Relaxed surfaces of Sc12Ta8Ti12C31 (Pm-3m)

Miller indices refer to the conventional cell with roughly a = 8.9 Å. A slab's termination, or an adsorbate's site, needn't be the most stable one. Unless it was free, the lattice is the bulk crystal's, which may come from another functional.

A (100) slab (62 C, 24 Sc, 16 Ta and 24 Ti atoms, net moment 2 μB), relaxed in r2SCAN with the first 63 atoms held:
126
Lattice="8.9332 0 0 0 8.9332 0 0 0 30.5913" pbc="T T F"
Sc 0 0 11.877
C 2.269 0 11.939
C 6.664 0 11.939
C 0 2.269 11.939
C 0 6.664 11.939
Ti 4.467 0 11.966
Ta 2.229 2.229 11.979
C 4.467 2.175 12.033
Ta 6.704 2.229 11.979
Ti 0 4.467 11.966
C 2.175 4.467 12.033
Sc 4.467 4.467 11.985
C 6.758 4.467 12.033
Ta 2.229 6.704 11.979
Ta 6.704 6.704 11.979
C 4.467 6.758 12.033
Sc 2.331 0 14.208
C 4.467 0 14.208
Sc 6.602 0 14.208
Ti 4.467 2.242 14.208
Sc 0 2.331 14.208
C 2.269 2.269 14.208
C 6.664 2.269 14.208
C 0 4.467 14.208
Ti 2.242 4.467 14.208
C 4.467 4.467 14.208
Ti 6.692 4.467 14.208
Sc 0 6.602 14.208
C 2.269 6.664 14.208
Ti 4.467 6.692 14.208
C 6.664 6.664 14.208
Ti 4.467 0 16.45
Ta 2.229 2.229 16.437
C 4.467 2.175 16.383
Ta 6.704 2.229 16.437
Ti 0 4.467 16.45
C 2.175 4.467 16.383
Sc 4.467 4.467 16.432
C 6.758 4.467 16.383
Ta 2.229 6.704 16.437
Ta 6.704 6.704 16.437
C 4.467 6.758 16.383
Sc 0 0 16.539
C 2.269 0 16.477
C 6.664 0 16.477
C 0 2.269 16.477
C 0 6.664 16.477
C 0 0 18.675
Ti 2.242 0 18.675
C 4.467 0 18.675
Ti 6.692 0 18.675
Ti 0 2.242 18.675
C 2.175 2.175 18.675
Sc 4.467 2.224 18.675
C 6.758 2.175 18.675
C 0 4.467 18.675
Sc 2.224 4.467 18.675
C 4.467 4.467 18.675
Sc 6.71 4.467 18.675
Ti 0 6.692 18.675
Sc 4.467 6.71 18.675
C 2.175 6.758 18.675
C 6.758 6.758 18.675
C 4.467 2.159 7.435
C 2.159 4.467 7.435
Sc 4.467 4.467 7.42
C 6.774 4.467 7.435
C 4.467 6.774 7.435
Sc 0 0 7.466
C 2.285 0 7.526
C 6.649 0 7.526
C 0 2.285 7.526
C 0 6.649 7.526
Ta 2.223 2.223 7.645
Ta 6.71 2.223 7.645
Ta 2.223 6.71 7.645
Ta 6.71 6.71 7.645
Ti 4.467 0 7.66
Ti 0 4.467 7.66
C 0 0 9.73
C 2.175 2.175 9.704
C 6.758 2.175 9.704
C 4.467 4.467 9.724
C 2.175 6.758 9.704
C 6.758 6.758 9.704
Ti 2.215 0 9.753
C 4.467 0 9.753
Ti 6.718 0 9.753
Ti 0 2.215 9.753
Sc 4.467 2.238 9.764
C 0 4.467 9.753
Sc 2.238 4.467 9.764
Sc 6.696 4.467 9.764
Ti 0 6.718 9.753
Sc 4.467 6.696 9.764
Sc 0 0 20.837
C 2.26 0 20.9
Ti 4.467 0 20.886
C 6.673 0 20.9
Ta 2.21 2.21 20.913
Ta 6.723 2.21 20.913
C 0 2.26 20.9
Ti 0 4.467 20.886
Sc 4.467 4.467 20.866
C 0 6.673 20.9
Ta 2.21 6.723 20.913
Ta 6.723 6.723 20.913
C 4.467 2.172 20.965
C 2.172 4.467 20.965
C 6.762 4.467 20.965
C 4.467 6.762 20.965
Ti 4.467 2.281 23.01
Ti 2.281 4.467 23.01
Ti 6.653 4.467 23.01
Ti 4.467 6.653 23.01
C 4.467 0 23.122
C 2.302 2.302 23.093
C 6.631 2.302 23.093
C 0 4.467 23.122
C 2.302 6.631 23.093
C 6.631 6.631 23.093
Sc 2.377 0 23.194
Sc 6.556 0 23.194
Sc 0 2.377 23.194
C 4.467 4.467 23.174
Sc 0 6.556 23.194

A (100) slab (62 C, 24 Sc, 16 Ta and 24 Ti atoms, net moment 1.9 μB), relaxed in r2SCAN with the first 63 atoms held:
126
Lattice="8.9332 0 0 0 8.9332 0 0 0 30.6312" pbc="T T F"
Sc 2.331 0 11.917
C 4.467 0 11.917
Sc 6.602 0 11.917
Ti 4.467 2.242 11.917
Sc 0 2.331 11.917
C 2.269 2.269 11.917
C 6.664 2.269 11.917
C 0 4.467 11.917
Ti 2.242 4.467 11.917
C 4.467 4.467 11.917
Ti 6.692 4.467 11.917
Sc 0 6.602 11.917
C 2.269 6.664 11.917
Ti 4.467 6.692 11.917
C 6.664 6.664 11.917
Ta 2.229 2.229 14.145
C 4.467 2.175 14.092
Ta 6.704 2.229 14.145
C 2.175 4.467 14.092
Sc 4.467 4.467 14.14
C 6.758 4.467 14.092
Ta 2.229 6.704 14.145
Ta 6.704 6.704 14.145
C 4.467 6.758 14.092
Sc 0 0 14.248
C 2.269 0 14.186
Ti 4.467 0 14.158
C 6.664 0 14.186
C 0 2.269 14.186
Ti 0 4.467 14.158
C 0 6.664 14.186
C 0 0 16.383
Ti 2.242 0 16.383
C 4.467 0 16.383
Ti 6.692 0 16.383
Ti 0 2.242 16.383
C 2.175 2.175 16.383
Sc 4.467 2.224 16.383
C 6.758 2.175 16.383
C 0 4.467 16.383
Sc 2.224 4.467 16.383
C 4.467 4.467 16.383
Sc 6.71 4.467 16.383
Ti 0 6.692 16.383
Sc 4.467 6.71 16.383
C 2.175 6.758 16.383
C 6.758 6.758 16.383
Sc 0 0 18.518
C 2.269 0 18.58
Ti 4.467 0 18.608
C 6.664 0 18.58
Ta 2.229 2.229 18.621
Ta 6.704 2.229 18.621
C 0 2.269 18.58
Ti 0 4.467 18.608
Sc 4.467 4.467 18.626
C 0 6.664 18.58
Ta 2.229 6.704 18.621
Ta 6.704 6.704 18.621
C 4.467 2.175 18.675
C 2.175 4.467 18.675
C 6.758 4.467 18.675
C 4.467 6.758 18.675
C 4.467 4.467 7.298
C 0 0 7.425
Sc 4.467 2.205 7.389
Sc 2.205 4.467 7.389
Sc 6.728 4.467 7.389
Sc 4.467 6.728 7.389
C 4.467 0 7.488
C 2.136 2.136 7.513
C 6.797 2.136 7.513
C 0 4.467 7.488
C 2.136 6.797 7.513
C 6.797 6.797 7.513
Ti 2.199 0 7.573
Ti 6.734 0 7.573
Ti 0 2.199 7.573
Ti 0 6.734 7.573
Sc 0 0 9.634
Sc 4.467 4.467 9.641
C 2.273 0 9.656
Ti 4.467 0 9.671
C 6.66 0 9.656
Ta 2.249 2.249 9.698
C 4.467 2.19 9.714
Ta 6.685 2.249 9.698
C 0 2.273 9.656
Ti 0 4.467 9.671
C 2.19 4.467 9.714
C 6.743 4.467 9.714
C 0 6.66 9.656
Ta 2.249 6.685 9.698
C 4.467 6.743 9.714
Ta 6.685 6.685 9.698
Sc 2.312 0 20.829
Sc 6.621 0 20.829
Sc 0 2.312 20.829
Ti 4.467 2.268 20.823
Ti 2.268 4.467 20.823
Ti 6.666 4.467 20.823
Sc 0 6.621 20.829
Ti 4.467 6.666 20.823
C 4.467 0 20.869
C 2.268 2.268 20.89
C 6.665 2.268 20.89
C 0 4.467 20.869
C 4.467 4.467 20.874
C 2.268 6.665 20.89
C 6.665 6.665 20.89
Ti 4.467 0 22.936
Ta 2.237 2.237 22.942
Ta 6.696 2.237 22.942
Ti 0 4.467 22.936
Ta 2.237 6.696 22.942
Ta 6.696 6.696 22.942
C 2.27 0 23.147
C 6.664 0 23.147
C 4.467 2.179 23.079
C 0 2.27 23.147
C 2.179 4.467 23.079
Sc 4.467 4.467 23.125
C 6.755 4.467 23.079
C 0 6.664 23.147
C 4.467 6.755 23.079
Sc 0 0 23.444
